Relaxed structures: In0.1875Ga0.8125As/In0.1875Ga0.8125As0.875P0.125 on GaAs(001)

Each layer is strained to the substrate's lattice, and an alloy is one quasirandom cell.

Bulk In0.1875Ga0.8125As0.875P0.125, strained in its (001) plane (14 As, 13 Ga, 3 In and 2 P atoms), relaxed in r2SCAN+rVV10:
32
Lattice="7.9917 0 0 0 7.9917 0 0 0 11.5082" pbc="T T T"
Ga 4.05 0.012 0.678
Ga 4.034 3.984 0.682
Ga 7.956 4.035 0.71
In 7.956 7.961 0.708
As 2.003 4.078 2.055
As 2.105 7.906 2.143
As 5.987 4.008 2.173
As 5.901 0.004 2.26
In 2.008 2.024 3.628
Ga 5.976 2.022 3.634
Ga 2.023 5.965 3.61
Ga 5.973 5.982 3.614
As 4.014 5.968 5.047
As 7.973 5.984 5.023
As 7.894 2.005 5.133
As 4.087 2.014 5.155
Ga 4.064 4.025 6.513
Ga 7.907 4.021 6.518
Ga 4.028 7.954 6.479
Ga 7.952 7.964 6.486
As 2.008 4.072 7.815
As 2.001 7.91 7.841
P 5.965 4.001 7.923
As 5.983 7.986 7.95
Ga 5.933 2.059 9.334
Ga 5.977 5.934 9.286
Ga 2.022 5.973 9.315
In 2.06 2.011 9.369
As 7.977 5.9 10.663
As 7.889 2.099 10.773
As 4.022 5.987 10.754
P 4.102 2.004 10.861

A superlattice of the two layers (46 As, 39 Ga, 9 In and 2 P atoms), relaxed in r2SCAN:
96
Lattice="7.9917 0 0 0 7.9917 0 0 0 34.6933" pbc="T T T"
Ga 4.012 7.973 0.74
Ga 4.007 4.012 0.774
Ga 7.979 4.026 0.761
In 7.982 7.963 0.762
As 2.112 0.001 2.245
As 2.012 4.002 2.179
As 5.979 4.024 2.204
As 5.884 7.971 2.273
Ga 2.052 2.015 3.623
Ga 5.942 2.015 3.621
Ga 2.054 5.983 3.63
Ga 5.94 5.982 3.664
As 0.001 1.999 4.926
As 0.009 5.996 4.942
As 3.997 2.011 5.131
As 3.989 5.983 5.149
In 0.004 0.006 6.56
Ga 3.995 0.005 6.573
In 0.004 3.993 6.563
Ga 3.995 3.993 6.57
As 2.089 0.003 8.095
As 5.905 0.002 8.092
As 2.104 3.995 8.08
As 5.891 3.996 8.077
Ga 2.052 2.009 9.491
Ga 5.941 2.009 9.491
Ga 2.053 5.985 9.491
Ga 5.941 5.986 9.491
As 0.003 2.082 10.82
As 0.001 5.913 10.824
As 3.995 1.987 10.972
As 3.996 6.008 10.977
Ga 0.003 3.994 12.33
In 0.006 0.004 12.361
Ga 3.994 0.005 12.411
Ga 3.994 3.994 12.357
As 2.008 3.995 13.768
As 5.986 3.987 13.758
As 2.081 0.003 13.908
As 5.915 0.013 13.893
Ga 2.035 5.952 15.247
Ga 5.963 5.955 15.208
Ga 2.031 2.042 15.252
Ga 5.964 2.041 15.253
As 0.002 2.094 16.607
As 7.975 5.904 16.568
As 3.995 2.021 16.724
As 4.021 5.968 16.689
Ga 4.011 4.01 18.146
Ga 7.97 4.017 18.093
Ga 4.01 7.974 18.112
In 7.979 7.978 18.1
As 1.981 4.087 19.494
As 5.907 0.012 19.642
As 6.004 3.988 19.572
As 2.088 7.894 19.589
In 2.004 2.025 21.05
Ga 5.978 2.013 21.044
Ga 5.986 5.981 20.999
Ga 2.005 5.96 21.051
As 4.026 5.964 22.446
As 7.96 5.982 22.447
As 7.89 2.004 22.548
As 4.09 2.015 22.564
Ga 4.071 4.026 23.925
Ga 7.904 4.017 23.937
Ga 4.033 7.952 23.88
Ga 7.948 7.965 23.896
As 2.01 4.07 25.226
As 2.002 7.91 25.24
P 5.967 3.998 25.34
As 5.983 7.986 25.357
Ga 5.936 2.054 26.744
Ga 5.979 5.936 26.693
Ga 2.02 5.978 26.718
In 2.057 2.004 26.778
As 7.977 5.904 28.073
As 4.023 5.995 28.149
As 7.886 2.094 28.19
P 4.105 1.992 28.26
Ga 4.058 0.009 29.599
Ga 4.035 3.982 29.559
Ga 7.951 4.037 29.626
In 7.945 7.956 29.639
As 2.022 4.071 30.936
As 5.962 4.015 31.07
As 2.109 7.903 31.051
As 5.896 7.989 31.207
In 2.023 2.03 32.521
Ga 5.952 2.047 32.546
Ga 2.051 5.947 32.492
Ga 5.951 5.958 32.557
As 0.019 5.902 33.88
As 7.897 2.094 33.99
As 3.985 5.969 34.007
As 4.076 2.017 34.087
